Relaxed structures from a DFT study of Ta(CH3)3(NH2)Cl2 adsorbed on N-terminated ε-TaN(10-11)

They can include metastable forms and reference structures, such as a clean host or a free molecule. Learned potentials proposed many of the starting structures, and made any amorphous part.

A slab (C3Cl2H11N49Ta49), relaxed in rev-vdW-DF2 with the first 56 atoms held:
114
Lattice="10.7408 0 0 0 10.4199 0 0 0 27.5" pbc="T T F"
N 3.712 1.023 6
N 9.083 3.628 6
N 3.712 6.233 6
N 9.083 8.838 6
Ta 5.541 0 6.553
Ta 0.17 2.605 6.553
Ta 5.541 5.21 6.553
Ta 0.17 7.815 6.553
Ta 2.224 0 6.961
N 7.594 0.559 6.961
Ta 7.594 2.605 6.961
N 2.224 3.164 6.961
Ta 2.224 5.21 6.961
N 7.594 5.769 6.961
Ta 7.594 7.815 6.961
N 2.224 8.374 6.961
Ta 9.648 0 7.369
Ta 4.277 2.605 7.369
Ta 9.648 5.21 7.369
Ta 4.277 7.815 7.369
N 0.735 1.023 7.922
N 6.106 3.628 7.922
N 0.735 6.233 7.922
N 6.106 8.838 7.922
N 5.292 1.023 8.447
N 10.662 3.628 8.447
N 5.292 6.233 8.447
N 10.662 8.838 8.447
Ta 7.12 0 9
Ta 1.75 2.605 9
Ta 7.12 5.21 9
Ta 1.75 7.815 9
Ta 3.803 0 9.408
N 9.174 0.559 9.408
Ta 9.174 2.605 9.408
N 3.803 3.164 9.408
Ta 3.803 5.21 9.408
N 9.174 5.769 9.408
Ta 9.174 7.815 9.408
N 3.803 8.374 9.408
Ta 0.486 0 9.816
Ta 5.857 2.605 9.816
Ta 0.486 5.21 9.816
Ta 5.857 7.815 9.816
N 2.315 1.023 10.369
N 7.685 3.628 10.369
N 2.315 6.233 10.369
N 7.685 8.838 10.369
N 6.872 1.023 10.894
N 1.501 3.628 10.894
N 6.872 6.233 10.894
N 1.501 8.838 10.894
Ta 8.7 0 11.447
Ta 3.33 2.605 11.447
Ta 8.7 5.21 11.447
Ta 3.33 7.815 11.447
Ta 0.029 2.577 11.849
N 0.02 5.757 11.846
Ta 0.009 7.807 11.849
N 0.013 0.536 11.861
N 5.369 3.164 11.864
Ta 5.392 5.205 11.864
N 5.381 8.378 11.857
Ta 5.391 10.413 11.855
Ta 2.061 -0.001 12.263
Ta 7.421 2.597 12.275
Ta 2.093 5.208 12.26
Ta 7.441 7.814 12.266
N 3.905 1.032 12.789
N 9.278 3.605 12.786
N 3.918 6.238 12.818
N 9.261 8.838 12.788
N 8.399 0.993 13.333
N 8.452 6.188 13.311
N 3.058 3.628 13.425
N 3.021 8.813 13.377
Ta 4.947 2.598 13.947
Ta 10.358 5.183 13.897
Ta 4.927 7.821 13.899
Ta 10.328 10.387 13.938
Ta 6.92 5.21 14.246
N 1.605 5.799 14.221
Ta 1.451 7.798 14.247
N 1.602 0.57 14.305
Ta 1.487 2.576 14.251
N 6.999 3.187 14.337
N 6.993 8.365 14.28
Ta 6.933 10.408 14.375
Ta 3.651 0.049 14.629
Ta 9.086 2.632 14.595
Ta 3.625 5.31 14.742
Ta 9.074 7.73 14.66
N 5.354 0.941 15.133
N 0 3.558 15.149
N 5.478 6.26 15.23
N 10.73 8.778 15.157
N 4.311 8.827 15.882
H 5.065 2.775 16.193
C 4.39 3.655 16.159
Ta 6.687 7.621 16.26
H 9.677 6.72 16.395
H 3.684 8.16 16.365
H 7.657 0.283 16.553
H 4.887 9.289 16.599
H 3.468 3.314 16.661
H 4.891 4.373 16.831
Cl 2.711 6.204 16.863
C 7.034 9.833 16.89
C 8.73 7.032 16.964
H 8.496 6.055 17.416
H 6.205 10.284 17.46
H 7.727 9.374 17.624
H 9.076 7.708 17.763
Cl 5.862 7.065 18.405

A slab (C3Cl2H11N49Ta49), relaxed in rev-vdW-DF2 with the first 56 atoms held:
114
Lattice="10.7408 0 0 0 10.4199 0 0 0 27.5" pbc="T T F"
N 3.712 1.023 6
N 9.083 3.628 6
N 3.712 6.233 6
N 9.083 8.838 6
Ta 5.541 0 6.553
Ta 0.17 2.605 6.553
Ta 5.541 5.21 6.553
Ta 0.17 7.815 6.553
Ta 2.224 0 6.961
N 7.594 0.559 6.961
Ta 7.594 2.605 6.961
N 2.224 3.164 6.961
Ta 2.224 5.21 6.961
N 7.594 5.769 6.961
Ta 7.594 7.815 6.961
N 2.224 8.374 6.961
Ta 9.648 0 7.369
Ta 4.277 2.605 7.369
Ta 9.648 5.21 7.369
Ta 4.277 7.815 7.369
N 0.735 1.023 7.922
N 6.106 3.628 7.922
N 0.735 6.233 7.922
N 6.106 8.838 7.922
N 5.292 1.023 8.447
N 10.662 3.628 8.447
N 5.292 6.233 8.447
N 10.662 8.838 8.447
Ta 7.12 0 9
Ta 1.75 2.605 9
Ta 7.12 5.21 9
Ta 1.75 7.815 9
Ta 3.803 0 9.408
N 9.174 0.559 9.408
Ta 9.174 2.605 9.408
N 3.803 3.164 9.408
Ta 3.803 5.21 9.408
N 9.174 5.769 9.408
Ta 9.174 7.815 9.408
N 3.803 8.374 9.408
Ta 0.486 0 9.816
Ta 5.857 2.605 9.816
Ta 0.486 5.21 9.816
Ta 5.857 7.815 9.816
N 2.315 1.023 10.369
N 7.685 3.628 10.369
N 2.315 6.233 10.369
N 7.685 8.838 10.369
N 6.872 1.023 10.894
N 1.501 3.628 10.894
N 6.872 6.233 10.894
N 1.501 8.838 10.894
Ta 8.7 0 11.447
Ta 3.33 2.605 11.447
Ta 8.7 5.21 11.447
Ta 3.33 7.815 11.447
N 0.017 0.557 11.844
Ta 0.006 2.603 11.847
Ta 5.393 5.191 11.842
N 5.39 8.378 11.838
Ta 5.377 0.003 11.854
N 5.389 3.149 11.862
N 0.008 5.777 11.863
Ta 0.019 7.82 11.88
Ta 2.067 0.001 12.27
Ta 7.441 2.6 12.27
Ta 2.064 5.212 12.27
Ta 7.449 7.821 12.264
N 3.881 1.033 12.795
N 9.266 3.645 12.8
N 3.905 6.22 12.779
N 9.266 8.852 12.793
N 3.039 3.604 13.329
N 3.06 8.777 13.323
N 8.428 0.981 13.36
N 8.422 6.198 13.36
Ta 10.346 0.008 13.901
Ta 4.967 2.595 13.945
Ta 10.363 5.222 13.937
Ta 5.002 7.82 13.888
Ta 6.842 5.187 14.24
Ta 6.825 0.005 14.299
N 1.601 0.609 14.278
Ta 1.483 2.601 14.25
N 6.966 3.194 14.276
N 1.65 5.83 14.326
N 6.975 8.429 14.274
Ta 1.53 7.832 14.39
Ta 9.089 2.601 14.648
Ta 3.739 5.229 14.58
Ta 9.033 7.782 14.65
Ta 3.714 10.345 14.644
N 5.365 6.202 15.149
N 5.295 0.969 15.18
N 0 3.572 15.164
N 10.65 8.924 15.325
H 7.88 6.743 16.04
N 2.711 8.99 16.012
Cl 8.193 1.177 16.453
H 3.325 8.39 16.57
H 2.098 9.498 16.669
C 8.305 7.456 16.842
H 7.397 7.945 17.225
H 1.69 6.586 17.345
Ta 10.286 8.351 17.263
H 8.65 6.728 17.611
Cl 0.679 10.344 17.95
H 0.231 5.806 17.98
C 0.789 6.759 17.957
H 8.585 9.935 18.831
H 1.113 7.002 18.986
C 9.064 8.958 19
H 8.282 8.247 19.308
H 9.763 9.097 19.843

A slab (C3Cl2H11N49Ta49), relaxed in rev-vdW-DF2 with the first 56 atoms held:
114
Lattice="10.7408 0 0 0 10.4199 0 0 0 27.5" pbc="T T F"
N 3.712 1.023 6
N 9.083 3.628 6
N 3.712 6.233 6
N 9.083 8.838 6
Ta 5.541 0 6.553
Ta 0.17 2.605 6.553
Ta 5.541 5.21 6.553
Ta 0.17 7.815 6.553
Ta 2.224 0 6.961
N 7.594 0.559 6.961
Ta 7.594 2.605 6.961
N 2.224 3.164 6.961
Ta 2.224 5.21 6.961
N 7.594 5.769 6.961
Ta 7.594 7.815 6.961
N 2.224 8.374 6.961
Ta 9.648 0 7.369
Ta 4.277 2.605 7.369
Ta 9.648 5.21 7.369
Ta 4.277 7.815 7.369
N 0.735 1.023 7.922
N 6.106 3.628 7.922
N 0.735 6.233 7.922
N 6.106 8.838 7.922
N 5.292 1.023 8.447
N 10.662 3.628 8.447
N 5.292 6.233 8.447
N 10.662 8.838 8.447
Ta 7.12 0 9
Ta 1.75 2.605 9
Ta 7.12 5.21 9
Ta 1.75 7.815 9
Ta 3.803 0 9.408
N 9.174 0.559 9.408
Ta 9.174 2.605 9.408
N 3.803 3.164 9.408
Ta 3.803 5.21 9.408
N 9.174 5.769 9.408
Ta 9.174 7.815 9.408
N 3.803 8.374 9.408
Ta 0.486 0 9.816
Ta 5.857 2.605 9.816
Ta 0.486 5.21 9.816
Ta 5.857 7.815 9.816
N 2.315 1.023 10.369
N 7.685 3.628 10.369
N 2.315 6.233 10.369
N 7.685 8.838 10.369
N 6.872 1.023 10.894
N 1.501 3.628 10.894
N 6.872 6.233 10.894
N 1.501 8.838 10.894
Ta 8.7 0 11.447
Ta 3.33 2.605 11.447
Ta 8.7 5.21 11.447
Ta 3.33 7.815 11.447
Ta 5.386 5.202 11.831
N 0.008 5.773 11.847
Ta 5.392 10.411 11.845
N 0.01 0.553 11.858
Ta 0.024 2.597 11.869
N 5.384 3.166 11.855
Ta 0.011 7.809 11.859
N 5.391 8.37 11.852
Ta 7.446 2.608 12.272
Ta 2.061 5.202 12.256
Ta 7.455 7.824 12.282
Ta 2.07 10.418 12.255
N 3.902 1.02 12.779
N 9.275 3.638 12.824
N 3.906 6.228 12.778
N 9.265 8.841 12.815
N 3.038 3.595 13.331
N 8.384 6.196 13.345
N 3.051 8.816 13.327
N 8.425 0.998 13.371
Ta 4.957 2.634 13.92
Ta 10.324 5.247 13.916
Ta 5.001 7.832 13.933
Ta 10.366 10.396 13.921
Ta 6.839 0.015 14.257
N 1.631 0.573 14.299
Ta 1.511 2.576 14.254
N 6.978 3.162 14.293
N 1.627 5.777 14.297
Ta 1.509 7.801 14.255
N 7 8.436 14.296
Ta 6.943 5.167 14.454
Ta 3.721 0.037 14.582
Ta 3.72 5.266 14.582
Ta 9.049 2.607 14.654
Ta 9.082 7.712 14.734
N 0.019 8.76 15.13
N 5.349 0.997 15.155
N 5.298 6.24 15.158
N 0 3.757 15.445
H 1.638 2.552 16.329
C 0.937 3.445 16.541
N 7.129 5.052 16.613
H 1.116 6.396 16.643
Ta 9.269 5.084 16.685
H 1.597 4.281 16.804
H 7.323 7.694 16.818
C 8.4 7.471 16.874
H 6.795 4.144 16.961
Cl 8.652 2.531 17.063
H 6.58 5.77 17.092
H 8.965 8.391 17.133
H 0.411 3.075 17.44
C 0.311 6.265 17.384
H 8.527 6.886 17.812
H 0.071 7.258 17.786
H 0.718 5.689 18.234
Cl 8.97 4.948 19.11

A slab (C3Cl2H11N49Ta49), relaxed in rev-vdW-DF2 with the first 56 atoms held:
114
Lattice="10.7408 0 0 0 10.4199 0 0 0 27.5" pbc="T T F"
N 3.712 1.023 6
N 9.083 3.628 6
N 3.712 6.233 6
N 9.083 8.838 6
Ta 5.541 0 6.553
Ta 0.17 2.605 6.553
Ta 5.541 5.21 6.553
Ta 0.17 7.815 6.553
Ta 2.224 0 6.961
N 7.594 0.559 6.961
Ta 7.594 2.605 6.961
N 2.224 3.164 6.961
Ta 2.224 5.21 6.961
N 7.594 5.769 6.961
Ta 7.594 7.815 6.961
N 2.224 8.374 6.961
Ta 9.648 0 7.369
Ta 4.277 2.605 7.369
Ta 9.648 5.21 7.369
Ta 4.277 7.815 7.369
N 0.735 1.023 7.922
N 6.106 3.628 7.922
N 0.735 6.233 7.922
N 6.106 8.838 7.922
N 5.292 1.023 8.447
N 10.662 3.628 8.447
N 5.292 6.233 8.447
N 10.662 8.838 8.447
Ta 7.12 0 9
Ta 1.75 2.605 9
Ta 7.12 5.21 9
Ta 1.75 7.815 9
Ta 3.803 0 9.408
N 9.174 0.559 9.408
Ta 9.174 2.605 9.408
N 3.803 3.164 9.408
Ta 3.803 5.21 9.408
N 9.174 5.769 9.408
Ta 9.174 7.815 9.408
N 3.803 8.374 9.408
Ta 0.486 0 9.816
Ta 5.857 2.605 9.816
Ta 0.486 5.21 9.816
Ta 5.857 7.815 9.816
N 2.315 1.023 10.369
N 7.685 3.628 10.369
N 2.315 6.233 10.369
N 7.685 8.838 10.369
N 6.872 1.023 10.894
N 1.501 3.628 10.894
N 6.872 6.233 10.894
N 1.501 8.838 10.894
Ta 8.7 0 11.447
Ta 3.33 2.605 11.447
Ta 8.7 5.21 11.447
Ta 3.33 7.815 11.447
N 0.015 5.762 11.848
Ta 0.012 7.806 11.838
N 0 0.553 11.861
Ta 0.025 2.593 11.878
N 5.384 3.159 11.861
Ta 5.382 5.201 11.855
N 5.381 8.362 11.855
Ta 5.391 10.405 11.854
Ta 7.45 2.605 12.282
Ta 2.074 5.215 12.259
Ta 7.432 7.815 12.259
Ta 2.054 10.413 12.264
N 3.898 1.019 12.794
N 9.277 3.624 12.825
N 3.904 6.237 12.799
N 9.272 8.835 12.799
N 3.045 3.604 13.343
N 8.407 6.217 13.293
N 3.056 8.823 13.324
N 8.411 1.006 13.449
Ta 4.96 2.631 13.923
Ta 10.328 5.244 13.896
Ta 4.973 7.815 13.935
Ta 10.329 10.37 13.922
N 1.605 5.823 14.245
Ta 1.508 7.806 14.244
N 1.61 0.522 14.303
Ta 1.594 2.537 14.277
N 6.963 3.235 14.298
Ta 6.865 5.245 14.258
N 6.993 8.383 14.318
Ta 6.821 10.391 14.255
Ta 3.716 0.036 14.595
Ta 9.101 7.772 14.592
Ta 8.961 2.744 14.735
Ta 3.696 5.243 14.667
N 5.361 0.989 15.156
N 0.096 3.622 15.17
N 5.357 6.184 15.167
N 0.004 8.703 15.151
Cl 9.574 0.826 16.223
H 2.738 1.911 16.298
H 3.086 4.012 16.281
H 2.246 5.685 16.602
N 8.82 3.578 16.798
H 8.423 4.522 16.823
C 2.365 4.632 16.911
C 1.896 1.936 17.04
H 1.464 0.93 17.126
Ta 0.322 3.573 17.16
H 8.332 3.026 17.511
H 0.149 6.329 17.496
H 2.876 4.635 17.89
H 2.432 2.172 17.977
C 0.112 5.485 18.205
H 9.868 5.494 18.704
H 0.88 5.658 18.974
Cl 10.476 2.432 19.149
